Relaxed structures from a DFT study of CH3CH2CHC adsorbed on Co/Si-terminated CoSi(100)

They can include metastable forms and reference structures, such as a clean host or a free molecule. Learned potentials proposed many of the starting structures, and made any amorphous part.

A slab (C4Co48H6Si48), relaxed in rev-vdW-DF2 with the first 48 atoms held:
106
Lattice="12.4992 0 0 -3.1248 9.3744 0 0 0 25" pbc="T T F"
Co 0 2.219 6
Co 6.25 2.219 6
Co 3.125 5.344 6
Co 9.374 5.344 6
Co 0 8.469 6
Co 6.25 8.469 6
Si 0.983 0 6.055
Si 7.232 0 6.055
Si 4.107 3.125 6.055
Si 10.357 3.125 6.055
Si 0.983 6.25 6.055
Si 7.232 6.25 6.055
Si 4.687 0.58 6.874
Si 10.937 0.58 6.874
Co 2.468 1.562 6.929
Co 8.718 1.562 6.929
Si 1.562 3.704 6.874
Si 7.812 3.704 6.874
Co -0.657 4.687 6.929
Co 5.593 4.687 6.929
Si -1.562 6.829 6.874
Si 4.687 6.829 6.874
Co 2.468 7.812 6.929
Co 8.718 7.812 6.929
Co 4.687 2.468 8.21
Co 10.937 2.468 8.21
Co 1.562 5.593 8.21
Co 7.812 5.593 8.21
Co -1.562 8.718 8.21
Co 4.687 8.718 8.21
Si 0.58 1.562 8.264
Si 6.829 1.562 8.264
Si 3.704 4.687 8.264
Si 9.954 4.687 8.264
Si 0.58 7.812 8.264
Si 6.829 7.812 8.264
Co 5.344 0 9.139
Co 11.594 0 9.139
Si 3.125 0.983 9.084
Si 9.374 0.983 9.084
Co 2.219 3.125 9.139
Co 8.469 3.125 9.139
Si 0 4.107 9.084
Si 6.25 4.107 9.084
Co -0.906 6.25 9.139
Co 5.344 6.25 9.139
Si 3.125 7.232 9.084
Si 9.374 7.232 9.084
Co 0.008 2.212 10.419
Co 6.241 2.212 10.44
Co 3.139 5.339 10.423
Co 9.383 5.339 10.424
Co 0.017 8.472 10.427
Co 6.268 8.469 10.425
Si 0.984 0 10.491
Si 7.236 0 10.491
Si 4.098 3.11 10.52
Si 10.355 3.123 10.492
Si 7.234 6.249 10.494
Si 0.986 6.251 10.473
Si 4.697 0.584 11.315
Si 10.945 0.575 11.302
Co 8.735 1.537 11.309
Si 1.559 3.693 11.302
Si 7.813 3.693 11.304
Co -0.647 4.662 11.303
Co 5.612 4.652 11.315
Si -1.556 6.81 11.301
Si 4.706 6.828 11.292
Co 2.495 7.787 11.299
Co 8.738 7.791 11.311
Co 2.487 1.533 11.363
Co 10.994 2.502 12.613
Co 1.597 5.633 12.583
Co 7.857 5.613 12.612
Co -1.532 8.705 12.608
Co 4.755 8.738 12.608
Co 4.708 2.484 12.732
Si 6.874 1.548 12.837
Si 0.612 1.575 12.808
Si 9.982 4.674 12.845
Si 3.716 4.752 12.763
Si 0.632 7.742 12.828
Si 6.876 7.799 12.848
Co 8.464 3.077 13.406
Co -0.918 6.187 13.422
Co 5.344 6.201 13.403
Co 2.258 9.294 13.384
Co 8.471 9.338 13.404
Si 3.194 0.694 13.472
Si 9.482 0.957 13.475
Co 2.241 3.172 13.454
Si 0.104 4.091 13.473
Si 6.348 4.072 13.49
Si 3.237 7.195 13.478
Si 9.454 7.19 13.477
C 3.622 2.187 14.4
C 3.246 3.049 15.42
H 3.819 3.981 15.537
H 0.798 1.555 15.795
H 2.166 0.536 16.297
C 1.581 1.432 16.56
C 2.46 2.672 16.658
H 1.851 3.545 16.951
H 1.084 1.236 17.521
H 3.193 2.539 17.478

A slab (C4Co48H6Si48), relaxed in rev-vdW-DF2 with the first 48 atoms held:
106
Lattice="12.4992 0 0 -3.1248 9.3744 0 0 0 25" pbc="T T F"
Co 0 2.219 6
Co 6.25 2.219 6
Co 3.125 5.344 6
Co 9.374 5.344 6
Co 0 8.469 6
Co 6.25 8.469 6
Si 0.983 0 6.055
Si 7.232 0 6.055
Si 4.107 3.125 6.055
Si 10.357 3.125 6.055
Si 0.983 6.25 6.055
Si 7.232 6.25 6.055
Si 4.687 0.58 6.874
Si 10.937 0.58 6.874
Co 2.468 1.562 6.929
Co 8.718 1.562 6.929
Si 1.562 3.704 6.874
Si 7.812 3.704 6.874
Co -0.657 4.687 6.929
Co 5.593 4.687 6.929
Si -1.562 6.829 6.874
Si 4.687 6.829 6.874
Co 2.468 7.812 6.929
Co 8.718 7.812 6.929
Co 4.687 2.468 8.21
Co 10.937 2.468 8.21
Co 1.562 5.593 8.21
Co 7.812 5.593 8.21
Co -1.562 8.718 8.21
Co 4.687 8.718 8.21
Si 0.58 1.562 8.264
Si 6.829 1.562 8.264
Si 3.704 4.687 8.264
Si 9.954 4.687 8.264
Si 0.58 7.812 8.264
Si 6.829 7.812 8.264
Co 5.344 0 9.139
Co 11.594 0 9.139
Si 3.125 0.983 9.084
Si 9.374 0.983 9.084
Co 2.219 3.125 9.139
Co 8.469 3.125 9.139
Si 0 4.107 9.084
Si 6.25 4.107 9.084
Co -0.906 6.25 9.139
Co 5.344 6.25 9.139
Si 3.125 7.232 9.084
Si 9.374 7.232 9.084
Co 0.019 2.211 10.418
Co 6.258 2.223 10.416
Co 3.14 5.342 10.43
Co 9.37 5.339 10.429
Co 0.008 8.467 10.422
Co 6.26 8.47 10.431
Si 7.235 0.013 10.495
Si 4.107 3.131 10.499
Si 10.36 3.121 10.483
Si 7.224 6.23 10.528
Si 0.984 6.256 10.484
Si -2.144 9.371 10.496
Si 4.691 0.572 11.296
Si 10.952 0.557 11.303
Co 2.489 1.541 11.31
Co 8.734 1.556 11.327
Si 1.562 3.693 11.303
Si 7.804 3.698 11.316
Co -0.628 4.661 11.289
Co 5.619 4.67 11.344
Si -1.559 6.82 11.299
Si 4.684 6.847 11.288
Co 2.479 7.802 11.3
Co 8.73 7.759 11.331
Co 4.712 2.473 12.623
Co 11.009 2.476 12.586
Co 1.585 5.628 12.601
Co -1.521 8.733 12.61
Co 4.732 8.772 12.618
Si 0.62 1.544 12.845
Si 6.87 1.567 12.84
Si 3.673 4.72 12.821
Si 10.046 4.658 12.775
Co 7.869 5.534 12.755
Si 0.609 7.808 12.845
Si 6.862 7.805 12.848
Co 8.586 3.042 13.448
Co 2.201 3.081 13.411
Co -0.909 6.2 13.404
Co 5.27 6.277 13.377
Co 2.203 9.344 13.409
Co 8.48 9.311 13.403
Si 3.201 0.94 13.473
Si 9.5 0.94 13.491
Si 0.091 4.078 13.481
Si 3.187 7.239 13.466
Si 9.475 7.173 13.498
Si 5.975 4.09 13.573
C 7.56 4.414 14.38
C 8.376 3.924 15.398
H 9.316 4.451 15.622
H 6.96 2.521 16.194
H 9.183 1.335 16.296
C 7.866 3.057 16.523
C 8.906 2.076 17.063
H 7.55 3.73 17.345
H 9.827 2.598 17.366
H 8.519 1.533 17.937

A slab (C4Co48H6Si48), relaxed in rev-vdW-DF2 with the first 48 atoms held:
106
Lattice="12.4992 0 0 -3.1248 9.3744 0 0 0 25" pbc="T T F"
Co 0 2.219 6
Co 6.25 2.219 6
Co 3.125 5.344 6
Co 9.374 5.344 6
Co 0 8.469 6
Co 6.25 8.469 6
Si 0.983 0 6.055
Si 7.232 0 6.055
Si 4.107 3.125 6.055
Si 10.357 3.125 6.055
Si 0.983 6.25 6.055
Si 7.232 6.25 6.055
Si 4.687 0.58 6.874
Si 10.937 0.58 6.874
Co 2.468 1.562 6.929
Co 8.718 1.562 6.929
Si 1.562 3.704 6.874
Si 7.812 3.704 6.874
Co -0.657 4.687 6.929
Co 5.593 4.687 6.929
Si -1.562 6.829 6.874
Si 4.687 6.829 6.874
Co 2.468 7.812 6.929
Co 8.718 7.812 6.929
Co 4.687 2.468 8.21
Co 10.937 2.468 8.21
Co 1.562 5.593 8.21
Co 7.812 5.593 8.21
Co -1.562 8.718 8.21
Co 4.687 8.718 8.21
Si 0.58 1.562 8.264
Si 6.829 1.562 8.264
Si 3.704 4.687 8.264
Si 9.954 4.687 8.264
Si 0.58 7.812 8.264
Si 6.829 7.812 8.264
Co 5.344 0 9.139
Co 11.594 0 9.139
Si 3.125 0.983 9.084
Si 9.374 0.983 9.084
Co 2.219 3.125 9.139
Co 8.469 3.125 9.139
Si 0 4.107 9.084
Si 6.25 4.107 9.084
Co -0.906 6.25 9.139
Co 5.344 6.25 9.139
Si 3.125 7.232 9.084
Si 9.374 7.232 9.084
Co 0.012 2.212 10.421
Co 6.259 2.215 10.423
Co 3.143 5.343 10.426
Co 9.392 5.35 10.428
Co -0.013 8.461 10.445
Co 6.259 8.462 10.421
Si 4.11 3.125 10.493
Si 10.36 3.126 10.471
Si 0.985 6.251 10.492
Si 7.233 6.251 10.491
Si -2.152 9.356 10.527
Si 4.107 9.373 10.492
Si 4.693 0.57 11.298
Si 10.93 0.567 11.303
Co 2.489 1.524 11.317
Co 8.728 1.538 11.303
Si 1.58 3.704 11.287
Si 7.818 3.686 11.3
Co -0.633 4.665 11.294
Co 5.613 4.665 11.312
Si -1.554 6.845 11.319
Si 4.697 6.824 11.303
Co 2.485 7.786 11.307
Co 8.738 7.785 11.364
Co 4.736 2.488 12.612
Co 10.969 2.506 12.583
Co 1.631 5.613 12.608
Co 7.839 5.58 12.605
Co 4.745 8.75 12.612
Si 0.583 1.624 12.744
Si 6.863 1.55 12.848
Si 10.008 4.616 12.824
Si 0.628 7.795 12.842
Si 6.862 7.825 12.822
Co -1.545 8.756 12.781
Si 3.751 4.674 12.85
Co 2.221 3.074 13.389
Co 8.457 3.066 13.421
Co -0.867 6.174 13.38
Co 5.346 6.212 13.405
Co 2.222 9.325 13.399
Co 11.6 0.052 13.469
Si 3.24 0.94 13.474
Si 9.471 0.969 13.479
Si 0.109 4.072 13.463
Si 6.329 4.064 13.478
Si 9.443 6.934 13.461
Si 3.234 7.204 13.473
C -2.652 8.426 14.414
H 1.262 1.508 15.454
C 9.342 9.157 15.486
H 11.432 2.373 15.923
H 8.607 8.641 16.121
C 0.588 0.979 16.155
C -0.445 1.949 16.726
H 1.239 0.612 16.974
H 0.042 2.777 17.262
H 11.381 1.437 17.431

A slab (C4Co48H6Si48), relaxed in rev-vdW-DF2 with the first 48 atoms held:
106
Lattice="12.4992 0 0 -3.1248 9.3744 0 0 0 25" pbc="T T F"
Co 0 2.219 6
Co 6.25 2.219 6
Co 3.125 5.344 6
Co 9.374 5.344 6
Co 0 8.469 6
Co 6.25 8.469 6
Si 0.983 0 6.055
Si 7.232 0 6.055
Si 4.107 3.125 6.055
Si 10.357 3.125 6.055
Si 0.983 6.25 6.055
Si 7.232 6.25 6.055
Si 4.687 0.58 6.874
Si 10.937 0.58 6.874
Co 2.468 1.562 6.929
Co 8.718 1.562 6.929
Si 1.562 3.704 6.874
Si 7.812 3.704 6.874
Co -0.657 4.687 6.929
Co 5.593 4.687 6.929
Si -1.562 6.829 6.874
Si 4.687 6.829 6.874
Co 2.468 7.812 6.929
Co 8.718 7.812 6.929
Co 4.687 2.468 8.21
Co 10.937 2.468 8.21
Co 1.562 5.593 8.21
Co 7.812 5.593 8.21
Co -1.562 8.718 8.21
Co 4.687 8.718 8.21
Si 0.58 1.562 8.264
Si 6.829 1.562 8.264
Si 3.704 4.687 8.264
Si 9.954 4.687 8.264
Si 0.58 7.812 8.264
Si 6.829 7.812 8.264
Co 5.344 0 9.139
Co 11.594 0 9.139
Si 3.125 0.983 9.084
Si 9.374 0.983 9.084
Co 2.219 3.125 9.139
Co 8.469 3.125 9.139
Si 0 4.107 9.084
Si 6.25 4.107 9.084
Co -0.906 6.25 9.139
Co 5.344 6.25 9.139
Si 3.125 7.232 9.084
Si 9.374 7.232 9.084
Co -0.004 2.213 10.429
Co 6.264 2.217 10.43
Co 3.132 5.342 10.422
Co 9.384 5.345 10.431
Co 0.018 8.46 10.419
Co 6.258 8.473 10.416
Si 7.232 0.006 10.498
Si 4.109 3.131 10.484
Si 10.349 3.105 10.528
Si 0.981 6.246 10.496
Si 7.235 6.262 10.495
Si -2.14 9.37 10.483
Si 4.687 0.568 11.302
Si 10.929 0.573 11.315
Co 2.497 1.536 11.289
Co 8.743 1.545 11.343
Si 1.565 3.695 11.299
Si 7.808 3.722 11.288
Co -0.645 4.634 11.331
Co 5.604 4.677 11.3
Si -1.548 6.806 11.304
Si 4.69 6.821 11.296
Co 2.488 7.79 11.309
Co 8.735 7.805 11.328
Co 4.71 2.503 12.601
Co 1.603 5.607 12.61
Co 7.857 5.647 12.618
Co -1.491 8.725 12.588
Co 4.711 8.722 12.622
Si 0.671 1.533 12.776
Si 6.797 1.595 12.82
Co 10.994 2.41 12.755
Si 3.733 4.683 12.845
Si 9.986 4.68 12.846
Si 0.62 7.793 12.845
Si 6.869 7.816 12.838
Co 2.215 3.074 13.404
Co 8.395 3.152 13.377
Co -0.895 6.185 13.405
Co 5.327 6.219 13.408
Co 2.201 9.331 13.41
Co 8.586 9.289 13.448
Si 3.216 0.953 13.48
Si 0.1 4.047 13.498
Si 6.312 4.114 13.466
Si 3.2 7.189 13.473
Si 9.5 7.187 13.496
Si 9.097 0.965 13.571
C 10.683 1.291 14.376
C 11.495 0.78 15.388
H -0.069 1.308 15.633
H 6.985 8.688 16.123
C 7.83 9.288 16.501
H 8.612 8.58 16.823
H 9.695 1.451 17.396
C 10.501 0.764 17.695
H 11.331 1.369 18.089
H 10.126 0.129 18.511

A slab (C4Co48H6Si48), relaxed in rev-vdW-DF2 with the first 48 atoms held:
106
Lattice="12.4992 0 0 -3.1248 9.3744 0 0 0 25" pbc="T T F"
Co 0 2.219 6
Co 6.25 2.219 6
Co 3.125 5.344 6
Co 9.374 5.344 6
Co 0 8.469 6
Co 6.25 8.469 6
Si 0.983 0 6.055
Si 7.232 0 6.055
Si 4.107 3.125 6.055
Si 10.357 3.125 6.055
Si 0.983 6.25 6.055
Si 7.232 6.25 6.055
Si 4.687 0.58 6.874
Si 10.937 0.58 6.874
Co 2.468 1.562 6.929
Co 8.718 1.562 6.929
Si 1.562 3.704 6.874
Si 7.812 3.704 6.874
Co -0.657 4.687 6.929
Co 5.593 4.687 6.929
Si -1.562 6.829 6.874
Si 4.687 6.829 6.874
Co 2.468 7.812 6.929
Co 8.718 7.812 6.929
Co 4.687 2.468 8.21
Co 10.937 2.468 8.21
Co 1.562 5.593 8.21
Co 7.812 5.593 8.21
Co -1.562 8.718 8.21
Co 4.687 8.718 8.21
Si 0.58 1.562 8.264
Si 6.829 1.562 8.264
Si 3.704 4.687 8.264
Si 9.954 4.687 8.264
Si 0.58 7.812 8.264
Si 6.829 7.812 8.264
Co 5.344 0 9.139
Co 11.594 0 9.139
Si 3.125 0.983 9.084
Si 9.374 0.983 9.084
Co 2.219 3.125 9.139
Co 8.469 3.125 9.139
Si 0 4.107 9.084
Si 6.25 4.107 9.084
Co -0.906 6.25 9.139
Co 5.344 6.25 9.139
Si 3.125 7.232 9.084
Si 9.374 7.232 9.084
Co 0.011 2.223 10.426
Co 6.262 2.212 10.45
Co 3.137 5.338 10.43
Co 9.381 5.332 10.424
Co 0.006 8.464 10.425
Co 6.27 8.467 10.412
Si 0.984 0.005 10.491
Si 4.11 3.13 10.515
Si 10.357 3.127 10.489
Si 0.98 6.248 10.493
Si 7.238 6.247 10.477
Si 4.122 9.359 10.453
Si 4.675 0.567 11.307
Si 10.955 0.576 11.292
Co 2.488 1.544 11.307
Co 8.749 1.544 11.3
Si 1.568 3.701 11.305
Co -0.649 4.659 11.316
Co 5.6 4.679 11.325
Si -1.567 6.81 11.302
Si 4.676 6.835 11.286
Co 2.473 7.802 11.299
Co 8.734 7.786 11.296
Si 7.814 3.69 11.351
Co 4.744 2.453 12.645
Co 10.985 2.493 12.614
Co 1.6 5.624 12.612
Co 7.868 5.639 12.6
Co -1.525 8.733 12.602
Co 4.735 8.751 12.584
Si 6.851 1.437 12.678
Si 0.62 1.56 12.85
Si 0.589 7.785 12.832
Si 6.872 7.831 12.83
Si 9.954 4.624 12.857
Si 3.733 4.708 12.886
Co 2.214 3.092 13.413
Co -0.934 6.182 13.406
Co 5.279 6.345 13.426
Co 8.49 9.325 13.386
Si 9.52 0.916 13.465
Si 3.168 0.951 13.476
Co 8.509 2.955 13.546
Si 0.101 4.072 13.468
Si 6.259 4.393 13.531
Si 3.176 7.229 13.471
Si 9.464 7.192 13.467
Co 2.15 9.31 13.454
C 6.597 2.7 14.137
C 7.331 2.446 15.328
H 7.804 0.32 15.358
H 5.364 0.432 15.614
C 7.403 1.103 16.024
H 7.448 3.3 16.011
C 6.022 0.633 16.492
H 8.094 1.179 16.878
H 5.502 1.391 17.099
H 2.966 9.073 17.068
